Relaxed structures from a DFT study of atomic Co adsorbed on Si-terminated CoSi2(111) precovered with 16.1 Si per nm²

They can include metastable forms and reference structures, such as a clean host or a free molecule. Learned potentials proposed many of the starting structures, and made any amorphous part.

A slab (Co37Si90), relaxed in rev-vdW-DF2 with the first 54 atoms held:
127
Lattice="11.3475 0 0 -5.6737 9.8272 0 0 0 27.5" pbc="T T F"
Si 0 2.184 6
Si 3.783 2.184 6
Si 7.565 2.184 6
Si -1.891 5.46 6
Si 1.891 5.46 6
Si 5.674 5.46 6
Si -3.782 8.735 6
Si 0 8.735 6
Si 3.783 8.735 6
Co 1.891 1.092 6.772
Co 5.674 1.092 6.772
Co 9.456 1.092 6.772
Co 0 4.368 6.772
Co 3.783 4.368 6.772
Co 7.565 4.368 6.772
Co -1.891 7.643 6.772
Co 1.891 7.643 6.772
Co 5.674 7.643 6.772
Si 0 0 7.544
Si 3.783 0 7.544
Si 7.565 0 7.544
Si -1.891 3.276 7.544
Si 1.891 3.276 7.544
Si 5.674 3.276 7.544
Si -3.783 6.552 7.544
Si 0 6.552 7.544
Si 3.783 6.552 7.544
Si 1.891 1.092 9.088
Si 5.674 1.092 9.088
Si 9.456 1.092 9.088
Si 0 4.368 9.088
Si 3.783 4.368 9.088
Si 7.565 4.368 9.088
Si -1.891 7.643 9.088
Si 1.891 7.643 9.088
Si 5.674 7.643 9.088
Co 0 0 9.861
Co 3.783 0 9.861
Co 7.565 0 9.861
Co -1.891 3.276 9.861
Co 1.891 3.276 9.861
Co 5.674 3.276 9.861
Co -3.783 6.552 9.861
Co 0 6.552 9.861
Co 3.783 6.552 9.861
Si 0 2.184 10.633
Si 3.783 2.184 10.633
Si 7.565 2.184 10.633
Si -1.891 5.46 10.633
Si 1.891 5.46 10.633
Si 5.674 5.46 10.633
Si -3.782 8.735 10.633
Si 0 8.735 10.633
Si 3.783 8.735 10.633
Si -1.858 3.256 12.185
Si 1.922 3.256 12.184
Si 5.704 3.259 12.183
Si -3.753 6.534 12.183
Si 0.031 6.529 12.184
Si 3.814 6.533 12.184
Si -5.641 9.811 12.184
Si -1.862 9.81 12.182
Si 1.927 9.811 12.184
Co 3.804 2.165 12.947
Co 7.594 2.166 12.949
Co -1.862 5.443 12.949
Co 1.914 5.44 12.95
Co -3.755 8.726 12.947
Co 0.028 8.719 12.927
Co 3.81 8.726 12.95
Co 0.027 2.168 12.964
Co 5.7 5.444 12.953
Si 1.909 1.081 13.721
Si 5.694 1.079 13.702
Si 9.478 1.083 13.724
Si 0.019 4.353 13.724
Si 3.801 4.353 13.708
Si 7.589 4.354 13.71
Si -1.87 7.633 13.702
Si 1.91 7.633 13.702
Si 5.696 7.635 13.708
Si 3.81 2.17 15.248
Si -3.757 8.719 15.248
Si 0.022 8.722 15.215
Si 0.025 2.169 15.273
Si 7.589 2.168 15.251
Si -1.865 5.447 15.251
Si 1.916 5.447 15.252
Si 5.699 5.445 15.255
Si 3.806 8.72 15.252
Co 5.696 1.062 16.038
Co 3.808 4.356 16.045
Co 7.589 4.354 16.047
Co -1.855 7.639 16.038
Co 1.897 7.64 16.037
Co 5.697 7.628 16.046
Co 1.92 1.076 16.07
Co 9.477 1.077 16.077
Co 0.024 4.357 16.077
Si -1.876 3.267 16.782
Si 1.919 3.264 16.781
Si 5.695 3.255 16.76
Si -3.754 6.544 16.76
Si 0.019 6.53 16.763
Si 3.792 6.546 16.759
Si -5.65 9.809 16.781
Si -1.876 9.819 16.759
Si 1.919 9.822 16.763
Si 5.706 0.981 18.339
Si -1.779 7.671 18.339
Si 1.818 7.686 18.338
Si 1.921 1.075 18.383
Si 9.501 1.075 18.39
Si 0.037 4.338 18.39
Si 7.604 4.345 18.379
Si 3.804 4.351 18.377
Si 5.699 7.633 18.377
Si 5.701 3.187 19.349
Si -3.692 6.572 19.349
Si 3.736 6.578 19.339
Si -1.862 3.259 19.426
Si 1.93 3.254 19.424
Si -5.636 9.805 19.424
Si 3.765 0.011 19.534
Si 7.638 0.026 19.51
Si 0.014 6.476 19.51
Co 0.025 8.721 19.583

A slab (Co37Si90), relaxed in rev-vdW-DF2 with the first 54 atoms held:
127
Lattice="11.3475 0 0 -5.6737 9.8272 0 0 0 27.5" pbc="T T F"
Si 0 2.184 6
Si 3.783 2.184 6
Si 7.565 2.184 6
Si -1.891 5.46 6
Si 1.891 5.46 6
Si 5.674 5.46 6
Si -3.782 8.735 6
Si 0 8.735 6
Si 3.783 8.735 6
Co 1.891 1.092 6.772
Co 5.674 1.092 6.772
Co 9.456 1.092 6.772
Co 0 4.368 6.772
Co 3.783 4.368 6.772
Co 7.565 4.368 6.772
Co -1.891 7.643 6.772
Co 1.891 7.643 6.772
Co 5.674 7.643 6.772
Si 0 0 7.544
Si 3.783 0 7.544
Si 7.565 0 7.544
Si -1.891 3.276 7.544
Si 1.891 3.276 7.544
Si 5.674 3.276 7.544
Si -3.783 6.552 7.544
Si 0 6.552 7.544
Si 3.783 6.552 7.544
Si 1.891 1.092 9.088
Si 5.674 1.092 9.088
Si 9.456 1.092 9.088
Si 0 4.368 9.088
Si 3.783 4.368 9.088
Si 7.565 4.368 9.088
Si -1.891 7.643 9.088
Si 1.891 7.643 9.088
Si 5.674 7.643 9.088
Co 0 0 9.861
Co 3.783 0 9.861
Co 7.565 0 9.861
Co -1.891 3.276 9.861
Co 1.891 3.276 9.861
Co 5.674 3.276 9.861
Co -3.783 6.552 9.861
Co 0 6.552 9.861
Co 3.783 6.552 9.861
Si 0 2.184 10.633
Si 3.783 2.184 10.633
Si 7.565 2.184 10.633
Si -1.891 5.46 10.633
Si 1.891 5.46 10.633
Si 5.674 5.46 10.633
Si -3.782 8.735 10.633
Si 0 8.735 10.633
Si 3.783 8.735 10.633
Si 1.924 3.246 12.184
Si -1.861 3.258 12.186
Si 5.707 3.257 12.185
Si -3.75 6.532 12.185
Si 0.028 6.53 12.181
Si 3.819 6.53 12.182
Si -5.631 9.814 12.184
Si -1.868 9.814 12.183
Si 1.924 9.814 12.181
Co 1.918 5.43 12.935
Co 0.014 8.727 12.935
Co 3.822 8.726 12.935
Co 0.023 2.17 12.955
Co 3.813 2.17 12.958
Co 7.59 2.165 12.954
Co -1.863 5.447 12.954
Co 5.699 5.445 12.954
Co -3.755 8.716 12.958
Si 1.911 7.632 13.637
Si 1.91 1.081 13.715
Si 5.694 1.081 13.723
Si 9.477 1.082 13.723
Si 0.019 4.354 13.723
Si 3.803 4.354 13.723
Si 7.587 4.355 13.717
Si -1.872 7.632 13.723
Si 5.696 7.632 13.723
Si 1.918 5.422 15.228
Si 0.008 8.731 15.228
Si 3.828 8.731 15.228
Si 0.021 2.171 15.266
Si 3.817 2.171 15.267
Si 7.593 2.179 15.255
Si -1.873 5.438 15.255
Si 5.711 5.438 15.256
Si -3.754 8.711 15.267
Co 1.915 7.629 15.919
Co 1.918 1.077 16.048
Co 5.709 1.075 16.073
Co 9.474 1.075 16.074
Co 0.023 4.361 16.074
Co 3.809 4.361 16.073
Co 7.591 4.352 16.066
Co -1.859 7.621 16.073
Co 5.692 7.624 16.073
Si -1.865 3.26 16.802
Si 1.912 3.257 16.792
Si 5.693 3.261 16.801
Si -3.76 6.543 16.801
Si 0.031 6.542 16.767
Si 3.797 6.543 16.765
Si -5.647 9.818 16.792
Si -1.871 9.815 16.79
Si 1.915 9.805 16.767
Si 1.922 7.625 18.087
Si 1.921 1.075 18.374
Si 5.712 1.066 18.406
Si 9.479 1.065 18.407
Si 0.034 4.361 18.407
Si 3.81 4.361 18.406
Si 7.595 4.35 18.392
Si -1.85 7.623 18.406
Si 5.693 7.622 18.406
Si -1.864 3.26 19.431
Si 1.922 3.252 19.418
Si 5.706 3.261 19.425
Si -3.754 6.531 19.425
Si -5.637 9.812 19.418
Si -1.868 9.814 19.416
Si 0.079 6.569 19.457
Si 3.761 6.564 19.454
Si 1.916 9.749 19.457
Co 1.923 7.625 20.165
